Tetragonal BeGa2Te4 from first principles

This crystal was modelled from BeAl2Te4 (I-4; itself a constructed crystal) by replacing Al by Ga.

We optimised the atoms and lattice with plane-wave HSE06 in VASP, keeping the symmetry. We then ran rSCAN (GPAW) on the result. For comparison we relaxed it with r2SCAN (VASP) and the machine-learned potential PET-OMat-S+D3(BJ).

Computing times, on virtual CPUs of a shared Intel Xeon server
Method | k-points | One run
HSE06 (VASP) | 3×3×3 | not given
r2SCAN (VASP) | 6×6×6 | not given
rSCAN (GPAW) | 6×6×6 | 2.9 min on 2 CPUs
DD-PBE0 (VASP) | 3×3×3 | not given
PET-OMat-S+D3(BJ) | n/a | under 1 s on 1 CPU
One run is the wall time to compute the 7-atom cell from scratch, at fixed geometry with those k-points, plus any analysis of its bands, orbitals and charges, which differs between methods. One run of DD-PBE0 (VASP) leaves out the run for its permittivity. Semilocal runs correct the energies, forces and stresses of HSE06 (VASP) for a coarse k-mesh, and a single run's time leaves them out.

Spin-orbit coupling is left out of the properties listed below, though the crystal holds Te. The HSE06 k-mesh is coarse, which can put its gap about 0.05 eV off.

The crystal is tetragonal, I-4 (No. 82), with a = 5.839 Å, c = 11.774 Å. Its sites are Be 2a (0, 0, 0); Ga 2b (0, 0, 1/2), 2d (1/2, 0, 1/4); Te 8g (0.220, 0.253, 0.1272). Be has 4 Te at 2.47 Å; Ga has 4 Te at 2.63 to 2.64 Å.

At 0 K, PET-OMat-S+D3(BJ) finds no imaginary vibration in a supercell of 56 atoms.

Property | Method and value
Band gap (eV) | HSE06 gives 1.62, r2SCAN gives 1.23, rSCAN gives 1.19
Formation energy (eV/atom) | HSE06 gives −0.446, r2SCAN gives −0.426, PET-OMat-S+D3(BJ) gives −0.300
Volume per atom (Å³) | HSE06 gives 28.67, r2SCAN gives 28.89, PET-OMat-S+D3(BJ) gives 27.87
Bulk modulus (GPa) | PET-OMat-S+D3(BJ) gives 39
Harmonic-mean electron mass (m_e) | r2SCAN gives 0.499
Harmonic-mean hole mass (m_e) | r2SCAN gives 0.27

In HSE06 the gap is indirect; the valence edge is mainly Te p. PBEsol in the program GPAW disagrees on the harmonic-mean electron mass, giving 0.310 m_e.